Relaxed structures: Fm-3m Rb2Se(111) on R-3c Al6Ge5(10-11)

4 cells of Rb2Se(111) on 2 of Al6Ge5(10-11), with [1-21] along [10-1-2]; the film is strained by +4.0% and +1.0% in the plane and −2.2% along its normal. The learned potential PET-MAD placed the film on the substrate, for up to three pairs of terminations. DFT then relaxed up to 6 Å on each side of the interface, with the rest of the substrate held and the rest of the film rigid, and the same atoms of each slab alone.

The interface (72 Al, 60 Ge, 32 Rb and 16 Se atoms), relaxed in r2SCAN+rVV10:
180
Lattice="6.7711 7.5983 0 -8.5267 7.5983 0 0 0 51.84" pbc="T T F"
Ge -0.944 1.045 6.644
Ge -1.822 8.643 6.644
Al -1.521 3.393 7.018
Ge -3.914 4.057 6.96
Al -2.399 10.992 7.018
Ge -4.792 11.656 6.96
Al -3.192 6.586 7.159
Al 4.457 6.586 7.159
Ge -0.394 5.582 7.845
Ge -1.271 13.18 7.845
Al -7.5 8.162 8.058
Al 0.149 8.162 8.058
Ge -6.129 10.185 8.652
Ge 1.52 10.185 8.652
Al -2.582 4.872 9.03
Al -3.46 12.471 9.03
Al -2.343 8.741 9.213
Al 5.306 8.741 9.213
Ge -4.188 6.913 9.457
Ge 3.461 6.913 9.457
Al 0.392 3.788 9.602
Al -0.486 11.387 9.602
Al -6.57 6.358 9.99
Al 1.079 6.358 9.99
Al -4.709 9.223 10.502
Al 2.94 9.222 10.502
Ge -1.803 3.264 10.795
Ge -2.68 10.862 10.795
Ge 0.318 0.432 10.922
Ge -0.559 8.03 10.922
Al -3.501 5.343 11.425
Al 4.148 5.343 11.425
Ge 1.823 4.623 11.822
Ge 0.946 12.222 11.822
Al 1.305 2.208 12.423
Al 0.427 9.806 12.423
Ge -1.789 6.576 12.626
Ge 5.86 6.576 12.626
Ge -4.984 8.57 12.953
Ge 2.664 8.57 12.953
Al -2.52 3.052 13.164
Al -3.397 10.65 13.164
Al -0.061 5.067 13.595
Al -0.939 12.666 13.595
Al -5.206 6.189 13.816
Al 2.443 6.189 13.816
Al -2.747 8.205 14.247
Al 4.902 8.205 14.247
Ge -0.282 2.686 14.458
Ge -1.16 10.285 14.458
Ge -3.478 4.681 14.785
Ge 4.171 4.681 14.785
Al -6.572 9.049 14.988
Al 1.077 9.049 14.988
Ge -7.09 6.633 15.589
Ge 0.559 6.633 15.589
Al -1.781 5.841 16.19
Al -2.659 13.44 16.19
Ge 2.913 3.269 16.393
Ge 2.035 10.867 16.393
Ge -3.265 7.922 16.72
Ge 4.383 7.922 16.72
Al -0.504 2.139 16.931
Al -1.382 9.737 16.931
Al 1.217 4.813 17.362
Al 0.339 12.411 17.362
Al -5.606 7.429 17.584
Al 2.043 7.429 17.584
Al -3.885 10.103 18.014
Al 3.764 10.103 18.014
Ge -1.123 4.32 18.225
Ge -2.001 11.918 18.225
Ge 1.225 1.374 18.552
Ge 0.347 8.973 18.552
Al -2.608 6.4 18.755
Al 5.041 6.4 18.755
Ge -4.948 5.608 19.356
Ge 2.701 5.608 19.356
Al 2.183 3.193 19.957
Al 1.305 10.791 19.957
Ge -0.911 7.561 20.16
Ge 6.738 7.561 20.16
Ge -4.107 9.555 20.487
Ge 3.542 9.555 20.487
Al -1.642 4.037 20.698
Al -2.52 11.635 20.698
Al 0.817 6.053 21.129
Al -0.061 13.651 21.129
Al -4.328 7.174 21.351
Al 3.321 7.174 21.351
Al -0.992 1.592 21.781
Al -1.869 9.19 21.781
Ge 0.595 3.671 21.992
Ge -0.282 11.27 21.992
Ge -2.6 5.666 22.319
Ge 5.049 5.666 22.319
Al -5.694 10.034 22.522
Al 1.955 10.034 22.522
Ge -6.138 7.633 23.213
Ge 1.547 7.64 23.188
Al -0.81 6.847 23.613
Al -1.703 14.365 23.706
Ge -3.963 4.312 23.94
Ge -4.74 11.835 23.95
Ge 5.304 8.873 24.093
Ge -2.482 8.91 24.324
Al 0.584 3.057 24.443
Al -0.692 10.794 24.506
Al 2.179 5.849 24.915
Al -5.57 5.939 25.1
Al -1.961 3.439 25.207
Ge -0.241 5.227 25.537
Al -4.825 8.52 25.493
Al 3.175 8.58 25.46
Al -3.155 11.139 25.724
Ge -1.183 13.004 25.911
Al -1.737 7.172 26.143
Ge 1.062 9.822 26.072
Al 5.763 7.5 26.151
Ge 1.718 2.236 26.512
Al -4.025 4.149 26.692
Ge 3.545 6.559 27.14
Ge -3.998 6.681 27.209
Ge -2.353 2.395 27.44
Al 1.105 6.012 27.504
Ge -0.107 8.266 27.842
Ge -0.168 1.273 28.022
Ge -3.629 10.919 28.189
Al -2.543 13.274 28.21
Al 2.498 8.719 28.303
Al 2.35 3.878 28.384
Al -2.587 8.599 28.614
Rb 0.083 11.334 28.968
Rb -1.466 4.818 29.334
Rb -5.972 8.143 29.592
Rb 3.645 6.322 30.666
Se 2.553 9.493 30.693
Se -1.597 13.537 30.657
Se 1.69 3.67 30.818
Se -2.847 7.603 30.843
Rb -0.785 1.536 31.484
Rb 0.327 7.157 31.518
Rb -3.513 10.752 31.653
Rb -5.006 5.131 31.752
Rb 1.483 3.891 34.082
Rb -2.78 7.691 34.082
Rb 2.737 9.59 34.082
Rb -1.526 13.389 34.082
Se -0.77 1.369 35.172
Se -5.033 5.168 35.172
Se 0.484 7.068 35.172
Se -3.779 10.867 35.172
Rb -1.761 4.545 36.264
Rb 3.756 6.444 36.264
Rb -6.024 8.344 36.264
Rb -0.507 10.243 36.264
Rb -0.774 1.359 38.596
Rb -5.037 5.158 38.596
Rb 0.48 7.057 38.596
Rb -3.783 10.857 38.596
Se -1.773 4.535 39.686
Se 3.744 6.434 39.686
Se -6.036 8.334 39.686
Se -0.519 10.234 39.686
Rb 1.499 3.911 40.778
Rb -2.764 7.71 40.778
Rb 2.753 9.61 40.778
Rb -1.51 13.409 40.778
Rb -1.794 4.513 43.102
Rb 3.724 6.413 43.102
Rb -6.057 8.312 43.102
Rb -0.54 10.212 43.102
Se 1.47 3.894 44.242
Se -2.794 7.693 44.242
Se 2.724 9.593 44.242
Se -1.54 13.392 44.242
Rb -0.781 1.362 45.346
Rb -5.044 5.161 45.346
Rb 0.473 7.061 45.346
Rb -3.79 10.86 45.346

The strained slab of Fm-3m Rb2Se(111) alone (32 Rb and 16 Se atoms), relaxed in r2SCAN+rVV10:
48
Lattice="6.7711 7.5983 0 -8.5267 7.5983 0 0 0 30.24" pbc="T T F"
Rb -1.516 4.825 7.212
Rb 4 6.721 7.202
Rb -5.785 8.633 7.214
Rb -0.259 10.521 7.208
Se 1.74 4.199 8.327
Se -2.526 7.997 8.313
Se 3.004 9.887 8.322
Se -1.263 13.685 8.316
Rb -0.499 1.668 9.454
Rb -4.762 5.469 9.451
Rb 0.752 7.37 9.451
Rb -3.512 11.17 9.451
Rb 1.731 4.166 11.775
Rb -2.533 7.965 11.775
Rb 2.984 9.865 11.775
Rb -1.279 13.664 11.775
Se -0.522 1.643 12.864
Se -4.785 5.443 12.864
Se 0.732 7.342 12.864
Se -3.531 11.141 12.864
Rb -1.514 4.819 13.956
Rb 4.004 6.719 13.956
Rb -5.777 8.618 13.956
Rb -0.26 10.518 13.956
Rb -0.526 1.633 16.289
Rb -4.79 5.432 16.289
Rb 0.728 7.332 16.289
Rb -3.536 11.131 16.289
Se -1.525 4.809 17.378
Se 3.992 6.709 17.378
Se -5.788 8.609 17.378
Se -0.271 10.508 17.378
Rb 1.747 4.186 18.47
Rb -2.517 7.985 18.47
Rb 3.001 9.885 18.47
Rb -1.263 13.684 18.47
Rb -1.546 4.788 20.794
Rb 3.971 6.687 20.794
Rb -5.809 8.587 20.794
Rb -0.292 10.486 20.794
Se 1.717 4.169 21.934
Se -2.546 7.968 21.934
Se 2.971 9.867 21.934
Se -1.292 13.667 21.934
Rb -0.533 1.636 23.038
Rb -4.797 5.436 23.038
Rb 0.721 7.335 23.038
Rb -3.543 11.134 23.038
